Relaxed crystal structures

MnNbOF5·4H2O (P21), relaxed in r2SCAN+U+rVV10:
{"group": "P2_1", "cell": {"a": 5.398, "b": 10.329, "c": 7.482, "beta": 108.03}, "sites": [["Mn", "2a", -0.0064, 0.0006, 0.2511], ["Nb", "2a", 0.4914, 0.5026, 0.2309], ["O", "2a", 0.0972, 0.6684, 0.6046], ["O", "2a", 0.108, 0.829, 0.1231], ["O", "2a", 0.278, 0.3652, 0.6804], ["O", "2a", 0.2705, 0.1314, 0.1795], ["O", "2a", 0.2727, 0.5457, 0.0126], ["H", "2a", 0.2002, 0.6545, 0.5202], ["H", "2a", 0.1954, 0.8413, 0.0285], ["H", "2a", 0.189, 0.736, 0.6903], ["H", "2a", 0.2234, 0.7727, 0.2164], ["H", "2a", 0.2343, 0.2767, 0.7025], ["H", "2a", 0.2653, 0.2183, 0.2281], ["H", "2a", 0.2368, 0.1426, 0.0452], ["H", "2a", 0.2785, 0.366, 0.5506], ["F", "2a", 0.219, 0.1077, 0.7901], ["F", "2a", 0.2623, 0.9442, 0.5091], ["F", "2a", 0.2541, 0.3844, 0.3034], ["F", "2a", 0.359, 0.8524, 0.8587], ["F", "2a", 0.3989, 0.6433, 0.3739]]}

VTcOF5·4H2O (P21), relaxed in r2SCAN+U+rVV10:
{"group": "P2_1", "cell": {"a": 5.351, "b": 9.705, "c": 7.057, "beta": 107.23}, "sites": [["Tc", "2a", -0.0073, 0.0028, 0.2437], ["V", "2a", 0.4813, 0.5043, 0.2328], ["O", "2a", 0.1246, 0.6669, 0.6223], ["O", "2a", 0.1287, 0.8359, 0.1279], ["O", "2a", 0.2628, 0.3721, 0.6823], ["O", "2a", 0.264, 0.1308, 0.1847], ["O", "2a", 0.2378, 0.5402, 0.0033], ["H", "2a", 0.2197, 0.6511, 0.522], ["H", "2a", 0.2145, 0.8489, 0.0213], ["H", "2a", 0.2238, 0.7384, 0.7157], ["H", "2a", 0.2358, 0.7698, 0.2258], ["H", "2a", 0.2633, 0.2759, 0.7355], ["H", "2a", 0.264, 0.2268, 0.2386], ["H", "2a", 0.2559, 0.1376, 0.0411], ["H", "2a", 0.254, 0.3667, 0.5384], ["F", "2a", 0.2591, 0.1325, 0.8231], ["F", "2a", 0.251, 0.9547, 0.5114], ["F", "2a", 0.2552, 0.371, 0.3211], ["F", "2a", 0.367, 0.8501, 0.869], ["F", "2a", 0.3847, 0.6537, 0.3778]]}

MnTaOF5·4H2O (P21), relaxed in r2SCAN+U+rVV10:
{"group": "P2_1", "cell": {"a": 5.39, "b": 10.361, "c": 7.499, "beta": 108.14}, "sites": [["Mn", "2a", -0.0112, 0.0014, 0.2463], ["Ta", "2a", 0.4947, 0.5029, 0.234], ["O", "2a", 0.0951, 0.6684, 0.6041], ["O", "2a", 0.1085, 0.8289, 0.1233], ["O", "2a", 0.2785, 0.3646, 0.6814], ["O", "2a", 0.2735, 0.1316, 0.181], ["O", "2a", 0.2726, 0.5467, 0.0137], ["H", "2a", 0.1981, 0.6537, 0.5202], ["H", "2a", 0.1943, 0.8409, 0.028], ["H", "2a", 0.1888, 0.7353, 0.6898], ["H", "2a", 0.2259, 0.7734, 0.2163], ["H", "2a", 0.231, 0.2768, 0.7019], ["H", "2a", 0.2674, 0.2178, 0.2303], ["H", "2a", 0.2382, 0.1434, 0.047], ["H", "2a", 0.2777, 0.3658, 0.5516], ["F", "2a", 0.2161, 0.1069, 0.7873], ["F", "2a", 0.2592, 0.9452, 0.508], ["F", "2a", 0.2578, 0.3852, 0.3055], ["F", "2a", 0.3565, 0.8537, 0.8554], ["F", "2a", 0.4022, 0.6423, 0.3762]]}

VReOF5·4H2O (P21), relaxed in r2SCAN+U+rVV10:
{"group": "P2_1", "cell": {"a": 5.42, "b": 9.85, "c": 7.022, "beta": 107.16}, "sites": [["Re", "2a", -0.0163, 0.0032, 0.2355], ["V", "2a", 0.4931, 0.5041, 0.2374], ["O", "2a", 0.1203, 0.665, 0.6199], ["O", "2a", 0.1348, 0.8385, 0.1282], ["O", "2a", 0.2334, 0.3639, 0.6694], ["O", "2a", 0.2453, 0.1344, 0.176], ["O", "2a", 0.2596, 0.5279, -0.0088], ["H", "2a", 0.2244, 0.6507, 0.5256], ["H", "2a", 0.2304, 0.8496, 0.0273], ["H", "2a", 0.1985, 0.7435, 0.7079], ["H", "2a", 0.2207, 0.766, 0.2245], ["H", "2a", 0.2332, 0.2682, 0.7153], ["H", "2a", 0.2519, 0.2294, 0.2275], ["H", "2a", 0.2552, 0.1354, 0.0359], ["H", "2a", 0.2519, 0.3673, 0.5316], ["F", "2a", 0.2461, 0.1265, 0.8157], ["F", "2a", 0.2572, 0.9641, 0.4902], ["F", "2a", 0.2637, 0.3738, 0.3195], ["F", "2a", 0.3488, 0.8464, 0.8581], ["F", "2a", 0.3697, 0.6566, 0.3685]]}

MnVOF5·4H2O (P21), relaxed in r2SCAN+U+rVV10:
{"group": "P2_1", "cell": {"a": 5.316, "b": 10.012, "c": 7.242, "beta": 109.17}, "sites": [["Mn", "2a", 0.0027, -0.002, 0.2598], ["V", "2a", 0.4784, 0.5026, 0.22], ["O", "2a", 0.1025, 0.6698, 0.6028], ["O", "2a", 0.103, 0.8276, 0.1166], ["O", "2a", 0.285, 0.3674, 0.6783], ["O", "2a", 0.2758, 0.1291, 0.1802], ["O", "2a", 0.278, 0.5542, 0.0121], ["H", "2a", 0.2042, 0.6515, 0.5156], ["H", "2a", 0.1984, 0.8452, 0.0249], ["H", "2a", 0.202, 0.7399, 0.6895], ["H", "2a", 0.2177, 0.7655, 0.2109], ["H", "2a", 0.2469, 0.2736, 0.6918], ["H", "2a", 0.2634, 0.2216, 0.2176], ["H", "2a", 0.2537, 0.1327, 0.0414], ["H", "2a", 0.2946, 0.375, 0.5468], ["F", "2a", 0.2345, 0.1004, 0.7903], ["F", "2a", 0.2769, 0.9418, 0.5188], ["F", "2a", 0.2441, 0.3926, 0.2856], ["F", "2a", 0.39, 0.8559, 0.8703], ["F", "2a", 0.3988, 0.6383, 0.3653]]}

CrReOF5·4H2O (P21), relaxed in r2SCAN+U+rVV10:
{"group": "P2_1", "cell": {"a": 5.365, "b": 9.759, "c": 6.951, "beta": 107.67}, "sites": [["Re", "2a", -0.0203, 0.0049, 0.2296], ["Cr", "2a", 0.4926, 0.5034, 0.2448], ["O", "2a", 0.1063, 0.6719, 0.612], ["O", "2a", 0.1071, 0.8354, 0.1041], ["O", "2a", 0.2351, 0.3647, 0.6731], ["O", "2a", 0.2553, 0.1319, 0.1792], ["O", "2a", 0.2797, 0.5598, -0.0192], ["H", "2a", 0.2077, 0.6541, 0.5167], ["H", "2a", 0.215, 0.8497, 0.0122], ["H", "2a", 0.204, 0.7443, 0.7047], ["H", "2a", 0.1983, 0.7642, 0.2025], ["H", "2a", 0.2356, 0.2671, 0.7156], ["H", "2a", 0.2562, 0.2284, 0.2251], ["H", "2a", 0.2732, 0.1307, 0.0408], ["H", "2a", 0.2502, 0.37, 0.534], ["F", "2a", 0.2409, 0.1182, 0.8049], ["F", "2a", 0.2687, 0.9524, 0.4832], ["F", "2a", 0.2444, 0.3831, 0.3069], ["F", "2a", 0.3791, 0.8487, 0.8641], ["F", "2a", 0.3693, 0.6565, 0.3624]]}

CrTcOF5·4H2O (P21), relaxed in r2SCAN+U+rVV10:
{"group": "P2_1", "cell": {"a": 5.304, "b": 9.639, "c": 7.04, "beta": 107.37}, "sites": [["Tc", "2a", -0.0115, 0.0044, 0.2388], ["Cr", "2a", 0.4882, 0.5037, 0.2401], ["O", "2a", 0.1211, 0.6701, 0.6237], ["O", "2a", 0.1188, 0.8347, 0.1222], ["O", "2a", 0.2733, 0.3748, 0.6844], ["O", "2a", 0.2724, 0.1298, 0.1839], ["O", "2a", 0.2404, 0.5458, 0.0032], ["H", "2a", 0.2148, 0.6539, 0.5216], ["H", "2a", 0.2127, 0.8483, 0.0198], ["H", "2a", 0.2247, 0.7413, 0.7181], ["H", "2a", 0.2228, 0.7662, 0.2206], ["H", "2a", 0.2731, 0.2778, 0.7348], ["H", "2a", 0.2704, 0.2265, 0.235], ["H", "2a", 0.2627, 0.1363, 0.0405], ["H", "2a", 0.2584, 0.3698, 0.5398], ["F", "2a", 0.2593, 0.1283, 0.815], ["F", "2a", 0.2475, 0.9516, 0.509], ["F", "2a", 0.257, 0.3757, 0.3168], ["F", "2a", 0.3763, 0.8497, 0.8739], ["F", "2a", 0.376, 0.6542, 0.3751]]}
